Relaxed structures: Fm-3m LiH(100) on P21/m Bi2In4S9(100)

8 cells of LiH(100) on 1 of Bi2In4S9(100), with [001] along [010]; the film is strained by +1.8% and −1.7% in the plane and +0.1% along its normal. The learned potential PET-MAD placed the film on the substrate, for up to three pairs of terminations. DFT then relaxed up to 6 Å on each side of the interface, with the rest of the substrate held and the rest of the film rigid, and the same atoms of each slab alone.

The interface (8 Bi, 72 H, 16 In, 72 Li and 36 S atoms), relaxed in r2SCAN+rVV10:
204
Lattice="3.9248 0 0 0 16.2439 0 0 0 56" pbc="T T F"
S 2.929 5.551 6.587
S 0.951 9.262 6.926
In 2.913 7.963 7.561
In 0.965 4.949 7.998
S 0.971 2.602 8.704
S 0.975 6.978 9.436
In 2.934 2.28 10.337
S 2.94 15.948 10.314
S 2.946 4.433 11.672
In 0.986 6.021 11.752
Bi 0.983 10.197 11.871
Bi 0.981 15.536 12.125
S 2.943 11.99 12.205
S 0.981 1.847 12.341
S 2.945 7.961 12.255
S 2.944 16.067 14.306
S 0.981 5.819 14.382
S 0.981 9.945 14.439
Bi 2.944 2.405 14.49
Bi 2.944 7.592 14.828
In 2.944 11.81 14.88
S 0.981 13.413 14.986
S 0.981 1.923 16.301
In 0.981 15.569 16.273
S 0.981 7.913 17.45
S 2.944 11.232 17.396
S 2.944 4.731 17.478
S 2.944 15.403 17.914
In 0.981 3.848 18.706
In 0.981 10.101 18.787
In 2.944 6.976 18.95
In 2.944 13.229 19.03
S 0.981 1.673 19.823
S 0.981 5.844 20.341
S 2.944 9.163 20.287
S 0.981 12.346 20.258
S 2.944 15.154 21.436
In 2.944 1.508 21.464
S 2.944 3.663 22.751
In 0.981 5.267 22.857
Bi 0.981 9.485 22.909
Bi 0.981 14.671 23.247
S 2.944 7.131 23.298
S 0.981 1.01 23.431
S 2.944 11.258 23.355
S 2.954 15.242 25.405
S 0.983 5.072 25.524
S 0.983 9.087 25.474
Bi 2.969 1.558 25.617
Bi 2.941 6.877 25.864
In 2.889 11.051 25.959
S 0.95 12.633 26.12
S 1.012 1.167 27.433
In 1.096 14.834 27.401
S 3.065 10.04 28.227
S 3.074 14.493 29.025
In 3.219 12.104 29.576
In 1.471 9.11 30.242
S 3.45 7.761 30.738
S 1.258 11.55 31.008
H 1.495 9.012 33.4
H 1.509 0.902 33.519
H 3.471 2.936 33.523
H 1.506 4.968 33.528
Li 3.459 8.941 33.482
H 3.472 15.107 33.517
Li 3.472 0.906 33.569
Li 1.509 2.939 33.574
Li 3.469 4.971 33.598
Li 1.502 6.947 33.599
Li 1.49 11.096 33.593
H 3.443 11.069 33.56
H 1.508 13.124 33.637
Li 1.509 15.118 33.6
H 3.464 6.952 33.687
Li 3.468 13.104 33.651
Li 1.51 0.909 35.534
H 3.472 0.904 35.531
H 1.509 2.932 35.533
Li 3.472 2.936 35.536
Li 1.502 9.017 35.53
H 3.465 9.026 35.526
H 1.5 11.038 35.548
Li 3.462 11.031 35.534
H 1.509 15.133 35.55
H 3.47 4.944 35.559
Li 1.508 4.961 35.552
H 1.505 6.998 35.568
Li 3.467 6.995 35.559
Li 1.506 13.091 35.568
H 3.468 13.095 35.574
Li 3.471 15.128 35.554
H 1.509 0.907 37.535
Li 3.472 0.908 37.538
Li 1.509 2.933 37.538
H 3.471 2.929 37.536
H 1.508 4.96 37.542
Li 3.471 4.962 37.541
Li 1.507 6.997 37.541
H 3.47 6.995 37.55
H 1.506 9.025 37.537
Li 3.469 9.024 37.536
Li 1.506 11.048 37.537
H 3.468 11.052 37.54
H 1.507 13.088 37.546
Li 3.47 13.082 37.542
Li 1.509 15.123 37.542
H 3.471 15.124 37.54
Li 1.508 0.903 39.538
H 3.47 0.903 39.538
H 1.508 2.934 39.538
Li 3.47 2.934 39.538
Li 1.508 4.964 39.538
H 3.47 4.964 39.538
H 1.508 6.995 39.538
Li 3.47 6.995 39.538
Li 1.508 9.025 39.538
H 3.47 9.025 39.538
H 1.508 11.056 39.538
Li 3.47 11.056 39.538
Li 1.508 13.086 39.538
H 3.47 13.086 39.538
H 1.508 15.117 39.538
Li 3.47 15.117 39.538
H 1.508 0.903 41.536
Li 3.47 0.903 41.536
Li 1.508 2.934 41.536
H 3.47 2.934 41.536
H 1.508 4.964 41.536
Li 3.47 4.964 41.536
Li 1.508 6.995 41.536
H 3.47 6.995 41.536
H 1.508 9.025 41.536
Li 3.47 9.025 41.536
Li 1.508 11.056 41.536
H 3.47 11.056 41.536
H 1.508 13.086 41.536
Li 3.47 13.086 41.536
Li 1.508 15.117 41.536
H 3.47 15.117 41.536
Li 1.508 0.903 43.535
H 3.47 0.903 43.535
H 1.508 2.934 43.535
Li 3.47 2.934 43.535
Li 1.508 4.964 43.535
H 3.47 4.964 43.535
H 1.508 6.995 43.535
Li 3.47 6.995 43.535
Li 1.508 9.025 43.535
H 3.47 9.025 43.535
H 1.508 11.056 43.535
Li 3.47 11.056 43.535
Li 1.508 13.086 43.535
H 3.47 13.086 43.535
H 1.508 15.117 43.535
Li 3.47 15.117 43.535
H 1.508 0.903 45.533
Li 3.47 0.903 45.533
Li 1.508 2.934 45.533
H 3.47 2.934 45.533
H 1.508 4.964 45.533
Li 3.47 4.964 45.533
Li 1.508 6.995 45.533
H 3.47 6.995 45.533
H 1.508 9.025 45.533
Li 3.47 9.025 45.533
Li 1.508 11.056 45.533
H 3.47 11.056 45.533
H 1.508 13.086 45.533
Li 3.47 13.086 45.533
Li 1.508 15.117 45.533
H 3.47 15.117 45.533
Li 1.508 0.905 47.515
H 3.472 0.905 47.512
H 1.51 2.935 47.512
Li 3.47 2.935 47.515
Li 1.508 4.966 47.515
H 3.472 4.966 47.512
H 1.51 6.996 47.512
Li 3.47 6.996 47.515
Li 1.508 9.027 47.515
H 3.472 9.027 47.512
H 1.51 11.057 47.512
Li 3.47 11.057 47.515
Li 1.508 13.088 47.515
H 3.472 13.088 47.512
H 1.51 15.118 47.512
Li 3.47 15.118 47.515
Li 3.474 0.903 49.435
Li 1.511 2.934 49.435
Li 3.474 4.964 49.435
Li 1.511 6.995 49.435
Li 3.474 9.025 49.435
Li 1.511 11.056 49.435
Li 3.474 13.086 49.435
Li 1.511 15.117 49.435
H 1.511 0.904 49.498
H 3.474 2.934 49.498
H 1.511 4.965 49.498
H 3.474 6.995 49.498
H 1.511 9.026 49.498
H 3.474 11.056 49.498
H 1.511 13.087 49.498
H 3.474 15.117 49.498

The strained slab of Fm-3m LiH(100) alone (72 H and 72 Li atoms), relaxed in r2SCAN+rVV10:
144
Lattice="3.9248 0 0 0 16.2439 0 0 0 30.24" pbc="T T F"
H 1.524 0.909 7.145
H 3.486 2.939 7.145
H 1.524 4.97 7.145
H 3.486 7 7.145
H 1.524 9.031 7.145
H 3.486 11.061 7.145
H 1.524 13.092 7.145
H 3.486 15.122 7.145
Li 3.486 0.909 7.194
Li 1.524 2.939 7.194
Li 3.486 4.97 7.194
Li 1.524 7 7.194
Li 3.486 9.031 7.194
Li 1.524 11.061 7.194
Li 3.486 13.092 7.194
Li 1.524 15.122 7.194
Li 1.523 0.909 9.135
H 3.485 0.909 9.14
H 1.523 2.939 9.14
Li 3.485 2.939 9.135
Li 1.523 4.97 9.135
H 3.485 4.97 9.14
H 1.523 7 9.14
Li 3.485 7 9.135
Li 1.523 9.031 9.135
H 3.485 9.031 9.14
H 1.523 11.061 9.14
Li 3.485 11.061 9.135
Li 1.523 13.092 9.135
H 3.485 13.092 9.14
H 1.523 15.122 9.14
Li 3.485 15.122 9.135
H 1.522 0.909 11.124
Li 3.484 0.908 11.122
Li 1.522 2.939 11.122
H 3.484 2.939 11.124
H 1.522 4.97 11.124
Li 3.484 4.969 11.122
Li 1.522 7 11.122
H 3.484 7 11.124
H 1.522 9.031 11.124
Li 3.484 9.03 11.122
Li 1.522 11.061 11.122
H 3.484 11.061 11.124
H 1.522 13.092 11.124
Li 3.484 13.091 11.122
Li 1.522 15.122 11.122
H 3.484 15.122 11.124
Li 1.521 0.908 13.104
H 3.483 0.908 13.104
H 1.521 2.939 13.104
Li 3.483 2.939 13.104
Li 1.521 4.969 13.104
H 3.483 4.969 13.104
H 1.521 7 13.104
Li 3.483 7 13.104
Li 1.521 9.03 13.104
H 3.483 9.03 13.104
H 1.521 11.061 13.104
Li 3.483 11.061 13.104
Li 1.521 13.091 13.104
H 3.483 13.091 13.104
H 1.521 15.122 13.104
Li 3.483 15.122 13.104
H 1.521 0.908 15.103
Li 3.483 0.908 15.103
Li 1.521 2.939 15.103
H 3.483 2.939 15.103
H 1.521 4.969 15.103
Li 3.483 4.969 15.103
Li 1.521 7 15.103
H 3.483 7 15.103
H 1.521 9.03 15.103
Li 3.483 9.03 15.103
Li 1.521 11.061 15.103
H 3.483 11.061 15.103
H 1.521 13.091 15.103
Li 3.483 13.091 15.103
Li 1.521 15.122 15.103
H 3.483 15.122 15.103
Li 1.521 0.908 17.101
H 3.483 0.908 17.101
H 1.521 2.939 17.101
Li 3.483 2.939 17.101
Li 1.521 4.969 17.101
H 3.483 4.969 17.101
H 1.521 7 17.101
Li 3.483 7 17.101
Li 1.521 9.03 17.101
H 3.483 9.03 17.101
H 1.521 11.061 17.101
Li 3.483 11.061 17.101
Li 1.521 13.091 17.101
H 3.483 13.091 17.101
H 1.521 15.122 17.101
Li 3.483 15.122 17.101
H 1.521 0.908 19.099
Li 3.483 0.908 19.099
Li 1.521 2.939 19.099
H 3.483 2.939 19.099
H 1.521 4.969 19.099
Li 3.483 4.969 19.099
Li 1.521 7 19.099
H 3.483 7 19.099
H 1.521 9.03 19.099
Li 3.483 9.03 19.099
Li 1.521 11.061 19.099
H 3.483 11.061 19.099
H 1.521 13.091 19.099
Li 3.483 13.091 19.099
Li 1.521 15.122 19.099
H 3.483 15.122 19.099
Li 1.521 0.91 21.081
H 3.485 0.91 21.078
H 1.523 2.94 21.078
Li 3.483 2.94 21.081
Li 1.521 4.971 21.081
H 3.485 4.971 21.078
H 1.523 7.001 21.078
Li 3.483 7.001 21.081
Li 1.521 9.032 21.081
H 3.485 9.032 21.078
H 1.523 11.062 21.078
Li 3.483 11.062 21.081
Li 1.521 13.093 21.081
H 3.485 13.093 21.078
H 1.523 15.123 21.078
Li 3.483 15.123 21.081
Li 3.487 0.908 23.001
Li 1.524 2.939 23.001
Li 3.487 4.969 23.001
Li 1.524 7 23.001
Li 3.487 9.03 23.001
Li 1.524 11.061 23.001
Li 3.487 13.091 23.001
Li 1.524 15.122 23.001
H 1.524 0.909 23.064
H 3.487 2.939 23.064
H 1.524 4.97 23.064
H 3.487 7 23.064
H 1.524 9.031 23.064
H 3.487 11.061 23.064
H 1.524 13.092 23.064
H 3.487 15.122 23.064
